Relaxed structures: amorphous Ta59Hf18Zr18Si5 oxide

A learned potential made each cell by melting and quenching, and DFT then relaxed it at 0 K.

A cell of the glass, with its volume free (Hf5O69Si2Ta18Zr5), relaxed in r2SCAN+rVV10:
99
Lattice="10.9977 0 0 0 10.9977 0 0 0 10.9977" pbc="T T T"
O 5.268 4.84 0.326
Ta 8.687 5.675 0.349
O 1.393 6.03 0.304
O 3.183 10.256 0.545
O 0.237 0.439 0.572
O 3.511 7.634 0.687
Zr 3.39 5.64 0.809
O 2.161 2.466 0.96
O 7.495 6.957 1.032
Ta 0.174 7.593 1.034
O 9.762 8.773 1.035
O 8.505 4.014 1.155
Zr 3.772 1.07 1.321
O 10.901 3.053 1.57
Hf 9.614 10.691 1.553
O 5.664 0.932 1.809
O 10.035 6.174 1.768
O 5.388 8.918 2.03
O 1.453 8.267 2.212
Ta 3.412 8.823 2.293
O 9.01 1.387 2.537
O 2.787 4.894 2.498
Ta 6.929 8.001 2.62
Hf 1.602 3.344 2.795
Ta 9.324 3.317 2.781
O 7.856 10.022 2.773
O 3.386 2.13 3.127
O 3.065 10.594 3.065
Zr 6.858 0.952 3.33
O 6.073 6.504 3.318
O 7.349 2.909 3.43
O 10.427 10.044 3.356
O 10.921 4.346 3.576
O 8.505 4.959 3.558
O 8.698 7.828 3.659
O 3.723 7.803 3.786
O 1.173 1.882 4.251
Zr 9.922 6.208 4.324
O 5.196 0.409 4.487
Ta 9.078 9.691 4.536
Ta 3.015 0.894 4.601
O 6.272 8.663 4.589
O 9.515 2.724 4.913
O 0.773 6.401 5.147
Hf 5.14 6.932 5.087
Hf 7.688 4.022 5.17
O 7.51 10.827 5.152
O 9.972 0.03 5.669
O 3.694 2.162 5.824
O 6.417 2.548 5.75
O 3.682 10.242 5.827
Ta 10.807 1.677 5.854
O 8.937 5.687 5.938
O 9.664 8.403 5.904
Ta 5.806 10.102 5.893
O 1.562 0.322 6.009
O 6.344 5.432 5.983
O 3.487 6.201 5.99
O 1.711 8.67 6.382
Ta 1.851 6.793 6.581
O 5.191 8.279 6.717
O 1.154 2.838 6.776
Si 2.331 10.092 6.771
Ta 5.172 2.263 7.039
O 8.289 3.722 7.134
O 5.286 0.484 7.341
Si 9.662 8.132 7.504
O 7.007 9.719 7.522
O 9.932 1.919 7.604
O 1.447 5.232 7.713
Hf 7.6 5.543 7.715
O 10.891 7.139 7.859
O 8.236 7.417 7.916
O 3.805 3.301 8.095
Ta 1.872 3.414 8.358
O 9.711 9.524 8.379
O 2.447 10.243 8.355
O 6.234 3.297 8.541
Ta 6.059 8.166 8.513
O 7.584 1.098 8.698
Ta 8.585 2.675 8.714
O 5.97 6.288 8.68
O 2.39 7.218 8.72
Ta 8.175 10.313 9.18
O 1.578 1.823 9.363
Ta 0.848 6.204 9.425
O 4.611 8.783 9.386
O 8.28 4.718 9.548
O 0.553 4.175 9.662
Ta 4.852 3.72 9.893
O 7.184 8.911 9.917
Zr 2.719 9.051 9.934
O 3.101 4.567 10
O 9.683 2.385 10.224
O 10.065 6.521 10.294
O 0.858 8.269 10.344
O 4.535 2.101 10.645
O 8.588 10.949 10.849
Ta 0.475 2.142 10.907

A cell of the glass, with its volume free (Hf6O71SiTa18Zr6), relaxed in r2SCAN+rVV10:
102
Lattice="11.1462 0 0 0 11.1462 0 0 0 11.1462" pbc="T T T"
Ta 3.574 8.52 0.049
Ta 6.269 6.348 0.075
O 5.022 9.853 0.132
O 0.284 4.016 0.153
O 9.703 1.768 0.509
Hf 9.745 4.954 0.501
O 7.493 5.041 0.62
Hf 0.803 9.309 0.648
O 2.053 7.648 0.659
O 7.076 7.866 0.681
O 9.94 9.621 0.731
Ta 9.033 0.024 0.771
Hf 5.79 3.397 1.057
O 2.634 10.09 1.181
O 5.115 5.439 1.492
O 9.975 6.664 1.551
Hf 3.065 0.879 1.698
O 0.983 1.419 1.733
Zr 6.068 9.374 1.651
O 4.371 2.365 1.787
O 7.446 10.894 1.797
O 4.567 7.916 1.997
O 9.596 3.947 2.325
O 4.795 10.999 2.581
O 6.934 3.182 2.703
O 0.428 8.818 2.659
O 9.672 0.323 2.828
O 8.751 8.769 2.971
Ta 10.337 7.571 3.13
O 2.697 5.345 3.179
Ta 4.243 6.412 3.248
Zr 0.106 1.714 3.567
O 2.464 1.458 3.67
Ta 8.367 3.73 3.69
Ta 8.311 10.425 3.715
O 6.445 9.357 3.784
O 0.279 6.159 3.9
O 0.899 3.543 4.128
Si 1.408 5.067 4.18
O 8.317 5.513 4.364
O 5.509 5.683 4.445
O 3.248 10.233 4.446
Ta 5.19 10.702 4.389
O 6.946 0.563 4.506
O 9.351 2.349 4.588
O 3.489 7.55 4.586
O 4.145 3.627 4.877
O 0.334 0.438 5.026
O 9.604 7.773 5.02
Ta 3.177 2.101 5.24
O 6.991 3.162 5.408
O 9.043 10.44 5.434
O 4.609 0.961 5.747
O 1.995 5.328 5.715
Ta 8.26 6.791 5.836
Ta 2.929 9.038 5.843
O 1.054 9.131 5.939
Ta 5.58 4.333 6.032
O 5.038 9.551 6.03
Zr 7.965 1.493 6.207
Ta 10.792 10.423 6.488
O 1.972 2.435 6.563
O 6.901 7.831 6.592
O 7.203 5.226 6.821
O 9.766 1.039 6.985
O 4.643 5.752 7.058
O 6.744 0.339 7.299
Ta 2.607 5.973 7.34
O 9.342 6.516 7.33
O 3.087 10.395 7.302
O 10.215 3.986 7.429
O 3.405 7.747 7.4
O 4.813 3.23 7.464
Zr 0.123 2.325 7.588
Ta 5.069 10.742 7.633
O 10.095 9.07 7.695
O 0.744 0.125 7.781
O 0.978 6.69 7.986
O 7.843 2.671 8.081
Zr 5.602 7.336 8.077
Zr 8.642 4.807 8.346
O 2.785 4.603 8.584
Ta 10.6 7.504 8.715
O 5.527 9.281 8.655
O 4.17 0.972 8.758
O 1.697 2.286 9.049
Ta 3.682 2.918 9.061
Hf 2.204 0.046 9.206
O 6.818 6.207 9.319
O 10.382 1.961 9.357
Ta 8.386 2.004 9.805
O 9.69 6.161 9.773
O 2.727 9.35 9.754
O 8.34 0.084 10.143
O 8.87 3.858 10.119
O 0.184 8.353 10.105
O 4.637 7.138 10.247
O 4.712 3.662 10.354
O 0.725 11.067 10.585
O 2.803 1.485 10.898
Hf 0.601 2.093 10.944
O 6.948 2.237 10.997

A cell of the glass, with its volume free (Hf5O69Si2Ta18Zr5), relaxed in r2SCAN+rVV10:
99
Lattice="11.0363 0 0 0 11.0363 0 0 0 11.0363" pbc="T T T"
O 9.158 6.982 0.042
O 0.209 4.088 0.309
Ta 3.071 8.097 0.378
O 1.463 9.21 0.519
O 5.011 5.343 0.623
O 5.554 2.657 0.823
O 6.866 8.801 1.154
Ta 8.043 7.354 1.438
O 4.355 9.526 1.421
Hf 4.112 3.881 1.519
O 0.465 7.015 1.529
O 10.674 10.421 1.509
O 2.323 2.541 1.743
O 3.306 7.324 2.046
O 7.474 5.802 2.297
Ta 0.111 8.736 2.291
O 2.671 4.92 2.645
O 9.264 8.092 2.56
O 5.765 0.392 2.734
O 9.654 4.35 2.933
O 7.08 3.445 3.335
Si 8.105 4.643 3.273
O 1.677 8.634 3.341
Ta 4.993 9.793 3.284
O 4.367 2.969 3.38
Ta 2.135 6.538 3.406
O 5.783 8.016 3.588
Ta 2.466 2.731 3.897
O 0.84 3.671 3.921
Hf 6.077 1.876 4.028
O 1.975 0.99 4.119
O 0.279 6.479 4.214
O 10.613 9.269 4.233
O 3.545 9.992 4.308
Ta 10.435 4.518 4.803
O 8.433 5.279 4.76
O 3.139 6.271 4.913
O 6.213 10.043 4.908
Zr 1.556 10.269 5.1
O 7.608 1.225 5.302
O 9.581 3.036 5.439
O 8.363 7.846 5.429
Ta 6.402 8.168 5.401
Ta 10.349 7.853 5.491
O 5.035 1.33 5.58
O 2.835 3.31 5.656
O 11.024 0.322 5.82
O 6.4 6.207 5.878
O 1.208 8.126 6.029
O 10.042 6.044 6.337
O 4.674 7.918 6.27
Zr 9.42 1.261 6.354
O 0.594 4.246 6.468
Hf 4.39 5.801 6.49
O 5.264 3.996 6.561
Hf 6.285 0.254 6.661
Ta 8.134 5.894 6.733
O 2.236 10.204 7
O 6.691 9.102 7.145
O 10.212 8.818 7.184
Ta 1.972 3.554 7.415
O 8.291 10.945 7.51
O 7.656 4.283 7.564
O 2.558 1.707 7.743
Si 6.208 3.53 7.755
O 4.651 10.547 7.756
Ta 1.262 8.569 7.932
O 6.485 1.939 7.987
O 3.075 5.007 7.954
O 9.811 2.235 8.111
O 8.183 7.15 8.075
O 5.215 6.392 8.278
O 2.928 7.892 8.319
Zr 4.954 8.477 8.335
Zr 8.529 9.19 8.415
Ta 3.075 0.224 8.704
O 1.037 3.269 9.113
O 0.347 7.409 9.133
O 1.304 10.131 9.137
O 5.575 3.896 9.251
O 9.86 4.946 9.412
O 4.459 1.315 9.639
O 6.661 9.056 9.556
Ta 9.808 3.103 9.723
Hf 4.203 5.56 9.882
O 9.812 10.003 9.876
O 3.956 9.771 10.026
Ta 6.103 2.11 10.212
O 8.023 2.749 10.233
O 4.692 7.588 10.444
O 1.989 0.901 10.469
Zr 0.022 6.11 10.632
O 2.355 6.477 10.645
O 3.127 3.839 10.682
Ta 0.246 10.769 10.74
O 10.724 1.626 10.827
O 6.669 0.353 10.876
Ta 1.572 2.767 11.028
Ta 5.733 9.815 11.022

A cell of the glass, with its volume free (Hf6O71SiTa18Zr6), relaxed in r2SCAN+rVV10:
102
Lattice="11.0782 0 0 0 11.0782 0 0 0 11.0782" pbc="T T T"
Ta 5.092 2.946 0.115
O 6.373 4.506 0.119
O 4.726 1.071 0.332
O 1.206 5.234 0.276
Zr 8.416 3.807 0.424
O 7.464 6.891 0.407
O 6.957 10.398 0.427
O 9.836 8.462 0.628
O 3.745 4.411 0.743
Ta 8.843 10.08 0.746
Ta 5.75 6.495 0.829
O 7.086 2.235 0.996
O 9.689 5.568 1.013
Zr 5.167 10.053 1.537
O 9.759 0.311 1.594
O 9.946 3.179 1.717
O 5.632 8.151 1.682
Zr 0.36 1.586 1.933
Ta 0.294 4.866 1.875
O 3.606 6.414 2.026
O 4.915 3.044 2.107
O 1.361 3.342 2.11
Si 4.095 4.678 2.351
O 5.659 5.373 2.513
O 8.27 9.298 2.518
O 1.674 0.211 2.608
Ta 6.51 2.031 2.837
O 7.816 3.872 2.84
O 5.673 0.397 2.877
O 1.087 6.393 2.853
O 3.592 9.333 2.96
Ta 2.589 7.494 3.288
O 3.354 4.315 3.703
O 10.399 4.785 3.662
O 8.115 1.488 3.851
O 10.791 1.942 3.865
O 7.348 6.929 3.904
Ta 9.398 3.149 4.004
O 1.36 8.883 3.993
Ta 2.599 10.689 4.093
Ta 6.883 5.1 4.15
Ta 8.033 8.696 4.209
O 3.393 1.298 4.364
O 5.92 3.076 4.358
O 6.367 9.478 4.506
O 9.722 7.779 4.765
O 3.274 6.921 4.851
O 9.374 10.301 4.926
O 8.464 4.802 5.142
Hf 3.937 3.064 5.16
O 5.47 5.21 5.34
Zr 10.395 5.931 5.466
Hf 11.074 9.15 5.553
O 1.35 10.742 5.622
Ta 8.511 0.739 5.806
O 0.552 4.307 5.778
O 3.948 10.254 5.847
O 9.173 2.534 5.876
O 6.721 0.413 6.212
O 0.754 7.307 6.2
O 5.433 7.806 6.258
O 3.137 4.601 6.417
Ta 5.699 9.707 6.353
Ta 4.312 6.296 6.5
O 2.365 2.184 6.691
O 7.805 9.11 6.671
O 5.002 2.607 6.816
Ta 1.492 3.775 7.229
O 9.826 5.654 7.3
Zr 2.535 0.166 7.424
O 9.357 0.459 7.489
O 10.571 9.082 7.566
O 7.407 3.643 7.688
O 3.189 7.125 7.769
O 5.29 5.438 7.935
O 10.994 2.959 8.196
Ta 5.612 3.571 8.2
Hf 9.201 4.058 8.264
Zr 1.048 7.62 8.253
O 2.248 9.367 8.343
O 5.232 9.453 8.25
Ta 8.699 9.656 8.272
O 0.898 0.564 8.461
O 4.027 0.667 8.553
O 1.667 5.131 8.586
O 7.306 10.758 8.838
Hf 3.804 8.445 9.348
Ta 10.561 1.265 9.409
O 8.405 8.207 9.423
O 10.774 6.952 9.541
O 6.097 2.215 9.583
O 4.082 3.721 9.593
Hf 5.555 0.137 9.671
O 8.677 5.159 9.838
O 9.134 2.64 9.934
O 9.628 10.688 10.018
O 2.197 7.416 10.069
Hf 2.789 5.474 10.241
O 4.629 6.737 10.376
Ta 9.305 6.931 10.645
O 4.376 9.746 10.753
O 0.444 1.573 10.927

A cell of the glass, with its volume free (Hf5O69Si2Ta18Zr5), relaxed in r2SCAN+rVV10:
99
Lattice="11.0075 0 0 0 11.0075 0 0 0 11.0075" pbc="T T T"
O 6.958 4.501 0.04
O 2.203 7.339 0.249
O 9.378 0.687 0.464
O 9.522 3.252 0.493
Si 8.456 4.514 0.609
Hf 0.148 7.193 0.698
O 0.976 2.637 0.803
Ta 2.826 2.804 0.849
Ta 6.549 9.161 0.919
O 5.795 10.934 0.877
Ta 3.868 10.778 1.004
O 10.533 9.178 1.071
O 6.987 7.167 1.213
O 0.471 5.207 1.37
O 4.557 6.305 1.493
O 2.365 9.727 1.619
Ta 3.054 7.769 1.849
O 4.605 9.042 1.882
O 3.285 1.293 1.986
Ta 9.571 1.739 2.104
O 7.621 2.348 2.107
O 3.48 4.037 2.07
O 8.469 5.007 2.157
O 9.928 6.926 2.386
O 0.041 0.661 2.481
O 1.226 7.755 2.492
O 7.481 9.136 2.627
Hf 0.476 9.767 2.803
Zr 7.954 6.935 2.959
O 10.273 3.281 3.057
Ta 10.601 5.106 3.114
Ta 4.667 5.258 3.211
O 5.831 3.769 3.335
O 3.227 6.664 3.535
O 8.706 0.884 3.664
Ta 6.93 2.247 3.863
O 6.076 6.458 3.903
O 1.185 4.967 4.082
O 10.023 9.418 4.073
O 1.836 10.116 4.22
O 6.334 0.451 4.283
Hf 7.963 10.089 4.359
O 9.273 5.642 4.576
O 8.163 7.962 4.753
O 3.882 4.785 5.048
O 0.534 7.24 5.1
O 8.061 3.004 5.164
Ta 2.081 6.25 5.234
O 5.405 2.282 5.461
O 3.862 10.875 5.745
O 3.058 7.926 5.751
O 6.381 9.565 5.775
Hf 9.965 8.273 5.884
Ta 2.432 9.665 5.873
O 2.282 2.588 5.97
Ta 8.771 4.516 6.045
Zr 6.59 7.3 6.048
O 10.576 3.872 6.148
O 7.047 5.355 6.238
O 8.954 10.056 6.221
Ta 5.645 0.309 6.34
Ta 3.936 3.247 6.331
O 0.6 9.521 6.64
O 10.033 1.254 7.025
O 1.954 5.593 7.003
O 7.365 0.866 7.079
Zr 0.519 2.468 7.17
O 8.326 7.554 7.191
Si 8.838 0.223 7.333
O 5.234 7.55 7.414
O 4.54 1.698 7.608
O 10.672 7.382 7.617
O 9.068 4.982 7.939
O 2.713 9.86 7.939
O 3.74 4.166 7.958
O 5.115 10.393 8.106
O 1.927 1.331 8.287
Zr 0.882 8.752 8.546
O 2.488 7.501 8.65
Ta 3.5 0.587 8.806
Ta 9.12 6.661 8.771
Zr 4.333 8.526 8.814
O 9.04 10.566 8.776
Ta 2.635 5.523 8.901
O 0.067 3.204 9.001
O 7.411 6.74 9.485
O 4.283 6.102 9.615
O 0.77 5.774 9.713
O 0.521 10.263 9.785
O 10.234 7.984 9.947
O 3.548 10.118 10.238
O 2.395 4.098 10.35
O 3.697 1.553 10.544
O 5.48 8.293 10.492
Ta 9.765 10.154 10.525
Ta 0.215 4.083 10.605
O 9.506 5.483 10.662
Hf 5.938 6.204 10.75
O 8.007 9.36 10.847

A cell of the glass, with its volume free (Hf6O71SiTa18Zr6), relaxed in r2SCAN+rVV10:
102
Lattice="11.0241 0 0 0 11.0241 0 0 0 11.0241" pbc="T T T"
Ta 6.785 5.201 0.018
O 7.107 3.378 0.179
O 3.347 10.615 0.385
O 0.278 1.244 0.595
Hf 9.691 6.913 0.592
Zr 7.806 10.205 0.627
Ta 3.435 4.347 0.757
O 5.165 5.406 0.849
O 6.034 1.288 0.897
O 1.706 3.556 0.85
O 3.969 7.944 0.896
Ta 10.881 2.986 1.076
Ta 1.329 10.694 1.243
O 10.7 5.211 1.527
O 7.871 5.978 1.56
O 9.121 3.151 1.733
O 2.749 5.786 1.806
Zr 4.256 0.803 1.859
O 1.807 8.907 1.93
O 8.431 0.452 2.038
O 4.132 3.094 2.101
O 7.352 8.769 2.1
Zr 7.421 2.308 2.181
O 2.347 0.823 2.401
O 10.234 7.521 2.447
Ta 2.883 7.54 2.497
O 10.923 10.439 2.476
O 4.99 10.233 2.796
O 6.644 4.187 3.029
O 0.083 2.232 3.062
Si 7.514 5.579 3.124
Ta 10.795 5.975 3.331
O 5.704 1.662 3.514
Ta 6.145 8.973 3.464
Zr 9.899 0.558 3.689
O 4.354 7.917 3.654
O 1.174 4.492 3.819
O 8.979 5.41 3.798
O 6.558 6.688 3.844
O 1.577 6.958 3.884
O 8.375 1.923 4.1
Zr 4.742 3.484 4.051
O 7.249 10.389 4.369
Ta 1.233 2.75 4.629
O 3.093 2.472 4.654
O 3.907 5.227 4.814
Hf 6.807 1.358 5.238
O 0.09 1.33 5.407
O 10.833 5.953 5.364
Hf 5.02 6.848 5.413
O 6.341 3.314 5.53
O 6.15 8.61 5.46
O 9.666 10.421 5.503
Hf 1.906 5.685 5.72
O 8.918 7.924 5.834
Ta 7.879 9.486 6.104
O 5.146 0.665 6.168
O 1.076 3.739 6.224
O 3.267 7.483 6.18
O 2.778 10.288 6.502
O 7.889 0.451 6.724
Ta 9.9 6.587 6.926
Ta 9.91 0.832 6.968
O 6.01 6.256 6.974
O 9.368 2.671 7.16
O 8.351 5.575 7.244
O 1.014 7.048 7.195
Hf 6.719 4.238 7.334
Ta 3.958 0.401 7.534
O 4.804 3.741 7.477
Ta 2.432 8.662 7.507
O 2.73 5.229 7.563
O 7.207 9.045 7.782
O 0.736 9.363 7.915
O 2.94 1.903 7.964
O 0.257 1.45 8.174
O 10.684 5.218 8.196
O 9.486 7.779 8.372
O 9.594 10.569 8.449
Ta 10.743 3.26 8.519
Zr 7.148 7.168 8.549
O 7.157 2.772 8.57
O 3.8 9.731 8.607
Ta 3.41 3.659 8.661
O 5.231 0.76 8.983
O 1.448 3.725 9.111
Hf 1.477 6.037 9.072
O 6.371 5.177 9.21
O 2.669 7.727 9.193
Ta 10.513 9.223 9.357
O 5.54 7.69 9.582
Ta 6.445 1.767 9.976
O 3.091 5.22 10.07
O 7.877 0.63 10.196
O 4.351 3.086 10.297
O 10.119 3.297 10.273
O 8.169 6.482 10.268
O 0.148 7.122 10.28
Ta 4.395 8.959 10.423
O 0.732 9.934 10.56
O 9.216 8.915 10.926
O 5.926 9.808 11.005
